Relaxed structures from a DFT study of cyclo[CH(SiH2)CHCHCHCH] adsorbed on Si-terminated hexagonal MoSi2(10-11)

They can include metastable forms and reference structures, such as a clean host or a free molecule. Learned potentials proposed many of the starting structures, and made any amorphous part.

A slab (C5H7Mo18Si43), relaxed in rev-vdW-DF2 with the first 27 atoms held:
73
Lattice="10.3614 0 0 -1.1248 10.3002 0 0 0 25" pbc="T T F"
Si 4.466 0.665 6
Si 9.451 2.389 6.018
Si 7.545 4.098 6
Si 2.169 5.822 6.018
Si 0.262 7.532 6
Si 5.248 9.255 6.018
Si 1.502 1.751 6.596
Si 4.58 5.184 6.596
Si 7.659 8.617 6.596
Si 7.383 1.099 7.139
Mo 5.476 2.832 7.148
Si 0.1 4.532 7.139
Mo 8.555 6.265 7.148
Si 3.179 7.965 7.139
Mo 1.273 9.699 7.148
Mo 9.818 0.487 7.717
Mo 2.536 3.92 7.717
Mo 5.614 7.354 7.717
Si 3.408 1.566 8.296
Mo 8.417 3.292 8.287
Si 6.487 4.999 8.296
Mo 1.134 6.726 8.287
Si -0.796 8.433 8.296
Mo 4.213 10.159 8.287
Si 0.491 2.657 8.839
Si 3.57 6.09 8.839
Si 6.649 9.524 8.839
Si 1.389 0.364 9.366
Si 4.454 3.801 9.379
Si 9.445 5.538 9.412
Si 7.545 7.232 9.389
Si 2.169 8.959 9.418
Si 6.372 2.097 9.453
Si 8.776 1.462 10.043
Si 1.521 4.913 10.062
Si 4.589 8.324 10.062
Mo 2.368 2.551 10.468
Mo 5.429 5.956 10.5
Si 0.081 7.678 10.538
Mo 8.48 9.414 10.539
Si 4.237 0.82 10.568
Si 7.364 4.245 10.628
Mo 9.844 3.639 11.081
Mo 6.668 0.212 11.236
Mo 2.509 7.04 11.166
Mo 8.353 6.465 11.627
Mo 1.052 9.899 11.608
Si 0.277 1.282 11.807
Mo 5.305 2.983 11.757
Si 3.431 4.688 11.871
Si 6.435 8.102 11.863
Si 0.403 5.837 12.211
Si 3.425 9.187 12.175
Si 7.929 2.54 12.377
Si 8.684 0.065 12.743
Si 2.999 1.693 12.808
Si 1.49 3.519 12.786
Si 6.264 5.218 12.84
Si -0.791 8.455 12.754
Si 4.553 6.898 12.866
Si 5.882 1.028 13.509
H 5.486 2.739 13.552
H 4.785 0.405 14.343
C 8.039 2.602 14.392
C 8.523 0.294 14.685
H 7.508 3.521 14.679
C 7.33 1.289 14.756
C 9.406 2.44 14.952
C 9.688 1.131 15.129
H -0.272 3.27 15.129
H 7.248 9.637 15.202
H 0.283 0.715 15.447
H 6.942 1.321 15.792

A slab (C5H7Mo18Si43), relaxed in rev-vdW-DF2 with the first 27 atoms held:
73
Lattice="10.3614 0 0 -1.1248 10.3002 0 0 0 25" pbc="T T F"
Si 4.466 0.665 6
Si 9.451 2.389 6.018
Si 7.545 4.098 6
Si 2.169 5.822 6.018
Si 0.262 7.532 6
Si 5.248 9.255 6.018
Si 1.502 1.751 6.596
Si 4.58 5.184 6.596
Si 7.659 8.617 6.596
Si 7.383 1.099 7.139
Mo 5.476 2.832 7.148
Si 0.1 4.532 7.139
Mo 8.555 6.265 7.148
Si 3.179 7.965 7.139
Mo 1.273 9.699 7.148
Mo 9.818 0.487 7.717
Mo 2.536 3.92 7.717
Mo 5.614 7.354 7.717
Si 3.408 1.566 8.296
Mo 8.417 3.292 8.287
Si 6.487 4.999 8.296
Mo 1.134 6.726 8.287
Si -0.796 8.433 8.296
Mo 4.213 10.159 8.287
Si 0.491 2.657 8.839
Si 3.57 6.09 8.839
Si 6.649 9.524 8.839
Si 1.381 0.382 9.37
Si 6.376 2.108 9.42
Si 4.463 3.809 9.351
Si 9.422 5.524 9.435
Si 7.542 7.23 9.371
Si 2.164 8.984 9.415
Si 1.463 4.905 10.049
Si 8.761 1.51 10.138
Si 4.577 8.331 10.065
Mo 2.301 2.562 10.498
Mo 5.456 5.96 10.543
Si 0.077 7.738 10.54
Mo 8.506 9.429 10.461
Si 4.262 0.816 10.552
Si 7.316 4.222 10.72
Mo 2.514 7.082 11.12
Mo 6.7 0.17 11.174
Mo 9.763 3.695 11.303
Mo 5.173 2.996 11.541
Mo 8.43 6.554 11.625
Mo 1.05 9.93 11.601
Si 6.424 8.086 11.827
Si 0.293 1.295 11.865
Si 3.301 4.697 11.865
Si 0.53 5.961 12.163
Si 3.447 9.298 12.232
Si 7.471 2.288 12.502
Si 3.213 1.691 12.804
Si 4.434 6.915 12.841
Si -0.94 8.663 12.805
Si 7.617 10.238 12.773
Si 1.501 3.438 12.899
Si 5.505 4.826 13.125
H 7.982 6.13 13.353
Si 9.01 4.796 13.52
H -0.27 5.36 14.428
C 7.619 2.499 14.471
H 8.46 1.878 14.816
C 7.807 3.993 14.765
C 6.365 4.534 14.867
C 6.301 2.193 15.101
H 5.926 1.181 15.262
C 5.608 3.327 15.346
H 6.265 5.443 15.475
H 4.585 3.373 15.724
H 8.274 4.114 15.762

A slab (C5H7Mo18Si43), relaxed in rev-vdW-DF2 with the first 27 atoms held:
73
Lattice="10.3614 0 0 -1.1248 10.3002 0 0 0 25" pbc="T T F"
Si 4.466 0.665 6
Si 9.451 2.389 6.018
Si 7.545 4.098 6
Si 2.169 5.822 6.018
Si 0.262 7.532 6
Si 5.248 9.255 6.018
Si 1.502 1.751 6.596
Si 4.58 5.184 6.596
Si 7.659 8.617 6.596
Si 7.383 1.099 7.139
Mo 5.476 2.832 7.148
Si 0.1 4.532 7.139
Mo 8.555 6.265 7.148
Si 3.179 7.965 7.139
Mo 1.273 9.699 7.148
Mo 9.818 0.487 7.717
Mo 2.536 3.92 7.717
Mo 5.614 7.354 7.717
Si 3.408 1.566 8.296
Mo 8.417 3.292 8.287
Si 6.487 4.999 8.296
Mo 1.134 6.726 8.287
Si -0.796 8.433 8.296
Mo 4.213 10.159 8.287
Si 0.491 2.657 8.839
Si 3.57 6.09 8.839
Si 6.649 9.524 8.839
Si 1.402 0.365 9.362
Si 6.354 2.099 9.444
Si 4.458 3.808 9.371
Si 9.433 5.541 9.418
Si 7.545 7.238 9.377
Si 2.172 8.969 9.427
Si 8.746 1.487 10.094
Si 1.482 4.918 10.072
Si 4.58 8.343 10.092
Mo 2.347 2.56 10.456
Mo 5.428 5.974 10.479
Mo 8.509 9.436 10.483
Si 4.291 0.833 10.593
Si 7.343 4.225 10.649
Si 0.064 7.705 10.59
Mo 9.815 3.632 11.124
Mo 6.735 0.168 11.214
Mo 2.503 7.07 11.183
Mo 8.347 6.463 11.605
Mo 1.062 9.913 11.621
Si 0.334 1.304 11.704
Mo 5.227 3.049 11.655
Si 3.377 4.726 11.826
Si 6.478 8.11 11.876
Si 0.384 5.853 12.222
Si 7.579 2.383 12.348
Si 3.482 9.282 12.251
Si 3.072 1.699 12.777
Si 1.477 3.483 12.798
Si 6.274 5.192 12.837
Si 4.543 6.877 12.827
Si 9.384 8.538 12.844
Si 7.625 10.235 12.842
C 8.147 2.394 14.197
Si 5.127 2.433 14.267
H 8.785 3.272 14.373
C 8.907 1.07 14.461
H 4.561 1.093 14.718
H 9.982 1.182 14.673
C 6.907 2.378 15.116
H 4.344 3.413 15.097
C 8.134 0.404 15.547
H 6.862 3.282 15.752
C 7.06 1.126 15.913
H 7.296 9.737 15.964
H 6.353 0.833 16.692

A slab (C5H7Mo18Si43), relaxed in rev-vdW-DF2 with the first 27 atoms held:
73
Lattice="10.3614 0 0 -1.1248 10.3002 0 0 0 25" pbc="T T F"
Si 4.466 0.665 6
Si 9.451 2.389 6.018
Si 7.545 4.098 6
Si 2.169 5.822 6.018
Si 0.262 7.532 6
Si 5.248 9.255 6.018
Si 1.502 1.751 6.596
Si 4.58 5.184 6.596
Si 7.659 8.617 6.596
Si 7.383 1.099 7.139
Mo 5.476 2.832 7.148
Si 0.1 4.532 7.139
Mo 8.555 6.265 7.148
Si 3.179 7.965 7.139
Mo 1.273 9.699 7.148
Mo 9.818 0.487 7.717
Mo 2.536 3.92 7.717
Mo 5.614 7.354 7.717
Si 3.408 1.566 8.296
Mo 8.417 3.292 8.287
Si 6.487 4.999 8.296
Mo 1.134 6.726 8.287
Si -0.796 8.433 8.296
Mo 4.213 10.159 8.287
Si 0.491 2.657 8.839
Si 3.57 6.09 8.839
Si 6.649 9.524 8.839
Si 1.383 0.375 9.369
Si 6.346 2.091 9.42
Si 4.464 3.801 9.384
Si 9.442 5.542 9.421
Si 7.54 7.237 9.373
Si 2.16 8.993 9.425
Si 8.762 1.48 10.083
Si 1.477 4.906 10.068
Si 4.563 8.345 10.078
Mo 2.339 2.555 10.476
Si 7.368 4.251 10.528
Mo 8.491 9.429 10.476
Si 4.277 0.799 10.645
Mo 5.415 5.964 10.566
Si 0.054 7.721 10.566
Mo 2.451 7.078 11.132
Mo 6.729 0.19 11.17
Mo 9.789 3.629 11.184
Mo 5.263 3.027 11.618
Mo 8.346 6.471 11.596
Mo 1.042 9.929 11.588
Si 0.308 1.276 11.814
Si 3.349 4.667 11.811
Si 6.469 8.14 11.821
Si 7.651 2.453 12.238
Si 0.393 5.88 12.215
Si 3.407 9.239 12.417
Si 4.369 6.912 12.7
Si 3.18 1.726 12.826
Si 1.474 3.442 12.837
Si 6.506 5.043 12.804
Si 9.402 8.579 12.816
Si 7.648 10.297 12.823
C 4.61 6.424 14.532
C 5.968 5.677 14.601
H 3.757 5.794 14.828
Si 3.858 9.296 14.758
H 5.79 0.202 15.129
H 5.927 4.75 15.205
C 6.89 6.703 15.179
H 7.968 6.549 15.252
C 4.754 7.71 15.406
H 2.531 9.378 15.452
C 6.244 7.808 15.587
H 6.727 8.675 16.042
H 4.281 7.541 16.396

A slab (C5H7Mo18Si43), relaxed in rev-vdW-DF2 with the first 27 atoms held:
73
Lattice="10.3614 0 0 -1.1248 10.3002 0 0 0 25" pbc="T T F"
Si 4.466 0.665 6
Si 9.451 2.389 6.018
Si 7.545 4.098 6
Si 2.169 5.822 6.018
Si 0.262 7.532 6
Si 5.248 9.255 6.018
Si 1.502 1.751 6.596
Si 4.58 5.184 6.596
Si 7.659 8.617 6.596
Si 7.383 1.099 7.139
Mo 5.476 2.832 7.148
Si 0.1 4.532 7.139
Mo 8.555 6.265 7.148
Si 3.179 7.965 7.139
Mo 1.273 9.699 7.148
Mo 9.818 0.487 7.717
Mo 2.536 3.92 7.717
Mo 5.614 7.354 7.717
Si 3.408 1.566 8.296
Mo 8.417 3.292 8.287
Si 6.487 4.999 8.296
Mo 1.134 6.726 8.287
Si -0.796 8.433 8.296
Mo 4.213 10.159 8.287
Si 0.491 2.657 8.839
Si 3.57 6.09 8.839
Si 6.649 9.524 8.839
Si 1.387 0.382 9.372
Si 6.36 2.095 9.442
Si 4.461 3.788 9.398
Si 9.444 5.507 9.442
Si 7.542 7.22 9.357
Si 2.168 9.008 9.399
Si 8.8 1.462 10.058
Si 1.501 4.894 10.057
Si 4.569 8.331 10.051
Mo 2.326 2.555 10.475
Mo 5.443 5.963 10.514
Si 0.085 7.715 10.544
Mo 8.514 9.39 10.477
Si 4.3 0.844 10.605
Si 7.315 4.197 10.72
Mo 2.511 7.099 11.071
Mo 6.741 0.142 11.174
Mo 9.793 3.658 11.261
Mo 1.074 9.906 11.591
Mo 5.212 2.983 11.713
Mo 8.424 6.496 11.738
Si 6.5 8.14 11.717
Si 0.289 1.258 11.864
Si 3.384 4.738 11.879
Si 0.618 5.93 12.174
Si 3.492 9.257 12.222
Si 7.732 2.252 12.314
Si 3.075 1.665 12.767
Si 1.547 3.503 12.847
Si 6.276 5.732 12.829
Si -0.894 8.66 12.813
Si 7.685 10.236 12.821
Si 4.231 6.938 12.903
Si 9.112 4.695 13.524
H 8.573 6.415 13.528
C 5.917 2.397 14.118
H 5.415 1.44 14.248
C 7.414 2.537 14.187
C 5.307 3.637 14.235
H 4.254 3.785 14.466
C 6.331 4.715 14.45
H -0.178 5.097 14.519
C 7.681 3.987 14.613
H 7.919 1.787 14.813
H 6.092 5.395 15.281
H 8.012 4.039 15.664
